Relaxed surfaces of AgCoO2 (P63/mmc)

Miller indices refer to the conventional cell with roughly a = 2.9 Å, c = 12.3 Å. A slab's termination, or an adsorbate's site, needn't be the most stable one. Unless it was free, the lattice is the bulk crystal's, which may come from another functional.

A (10-10) slab (10 Ag, 10 Co and 20 O atoms), relaxed in r2SCAN+rVV10:
40
Lattice="2.8473 0 0 0 12.2522 0 0 0 25.9071" pbc="T T F"
Ag 0 9.189 7.149
O 0 7.115 7.287
O 0 11.263 7.287
Co 1.424 6.24 8.07
Co 1.424 12.138 8.07
O 0 0.959 8.807
Ag 0 3.063 8.8
O 0 5.167 8.807
Ag 1.424 9.189 9.6
O 1.424 7.053 9.708
O 1.424 11.325 9.708
Co 0 0.03 10.494
Co 0 6.096 10.494
O 1.424 0.974 11.32
Ag 1.424 3.063 11.31
O 1.424 5.152 11.32
O 0 7.073 12.125
Ag 0 9.189 12.098
O 0 11.305 12.125
Co 1.424 0 12.954
Co 1.424 6.126 12.954
O 0 0.947 13.782
Ag 0 3.063 13.809
O 0 5.179 13.782
O 1.424 7.1 14.587
Ag 1.424 9.189 14.597
O 1.424 11.279 14.587
Co 0 6.156 15.413
Co 0 12.223 15.413
O 1.424 0.927 16.199
O 1.424 5.199 16.199
Ag 1.424 3.063 16.307
O 0 7.085 17.1
Ag 0 9.189 17.107
O 0 11.293 17.1
Co 1.424 0.114 17.837
Co 1.424 6.012 17.837
O 0 0.989 18.62
O 0 5.137 18.62
Ag 0 3.063 18.758

A (10-12) slab (10 Ag, 10 Co and 20 O atoms), relaxed in r2SCAN+rVV10:
40
Lattice="2.8473 0 0 0 13.2074 0 0 0 25.7893" pbc="T T F"
O 0.233 12.025 7.375
Ag 0.872 0.783 7.85
O 1.346 4.965 7.912
Co 2.77 3.897 8.367
Co 1.628 11.393 8.364
Ag 1.451 6.894 8.611
O 1.338 2.655 8.68
O 0.186 10.793 9.351
O 1.576 8.678 9.572
O 2.769 4.07 10.196
Ag 2.783 12.92 10.243
Co 0.156 9.384 10.535
Co 1.344 2.889 10.594
Ag 0.018 6.062 10.935
O 2.77 1.711 11.008
O 1.569 10.052 11.647
O 0.143 7.972 11.799
O 1.348 3.187 12.477
Ag 1.424 11.991 12.505
Co 2.77 1.984 12.878
Co 1.57 8.587 12.878
O 1.348 0.78 13.278
Ag 1.424 5.184 13.25
O 0.143 9.202 13.957
O 1.569 7.123 14.109
O 2.77 2.257 14.748
Ag 0.018 11.113 14.821
Co 1.344 1.079 15.161
Co 0.156 7.791 15.221
Ag 2.783 4.255 15.512
O 2.769 13.105 15.56
O 1.576 8.497 16.184
O 0.186 6.382 16.404
O 1.338 1.313 17.075
Ag 1.451 10.281 17.145
Co 2.77 0.07 17.389
Co 1.628 5.782 17.391
O 1.346 12.21 17.843
Ag 0.872 3.185 17.906
O 0.233 5.15 18.38

A (10-10) slab (16 Ag, 16 Co and 32 O atoms), relaxed in r2SCAN+rVV10 with the first 22 atoms held:
64
Lattice="2.8473 0 0 0 12.2522 0 0 0 33.3045" pbc="T T F"
O 0 0.957 13.775
Ag 0 3.063 13.775
O 0 5.169 13.775
O 1.424 7.083 14.597
Ag 1.424 9.189 14.597
O 1.424 11.295 14.597
Co 0 0 15.419
Co 0 6.126 15.419
O 1.424 0.957 16.241
Ag 1.424 3.063 16.241
O 1.424 5.169 16.241
O 0 7.083 17.063
Ag 0 9.189 17.063
O 0 11.295 17.063
Co 1.424 0 17.885
Co 1.424 6.126 17.885
O 0 0.957 18.707
Ag 0 3.063 18.707
O 0 5.169 18.707
O 1.424 7.083 19.529
Ag 1.424 9.189 19.529
O 1.424 11.295 19.529
Ag 0 9.189 7.151
O 0 7.116 7.287
O 0 11.263 7.287
Co 1.424 6.242 8.07
Co 1.424 12.137 8.07
O 0 0.958 8.808
Ag 0 3.063 8.791
O 0 5.168 8.808
Ag 1.424 9.189 9.603
O 1.424 7.054 9.708
O 1.424 11.324 9.708
Co 0 0.027 10.495
Co 0 6.099 10.495
O 1.424 0.972 11.319
Ag 1.424 3.063 11.292
O 1.424 5.154 11.319
O 0 7.074 12.129
Ag 0 9.189 12.101
O 0 11.305 12.129
Co 1.424 0.004 12.956
Co 1.424 6.122 12.956
Co 0 6.13 20.349
Co 0 12.248 20.349
O 1.424 0.947 21.176
Ag 1.424 3.063 21.203
O 1.424 5.179 21.176
O 0 7.098 21.986
Ag 0 9.189 22.013
O 0 11.28 21.986
Co 1.424 6.153 22.809
Co 1.424 12.225 22.809
O 0 0.928 23.597
O 0 5.198 23.597
Ag 0 3.063 23.701
O 1.424 7.084 24.497
Ag 1.424 9.189 24.514
O 1.424 11.294 24.497
Co 0 0.116 25.234
Co 0 6.011 25.234
O 1.424 0.989 26.018
O 1.424 5.137 26.018
Ag 1.424 3.063 26.154
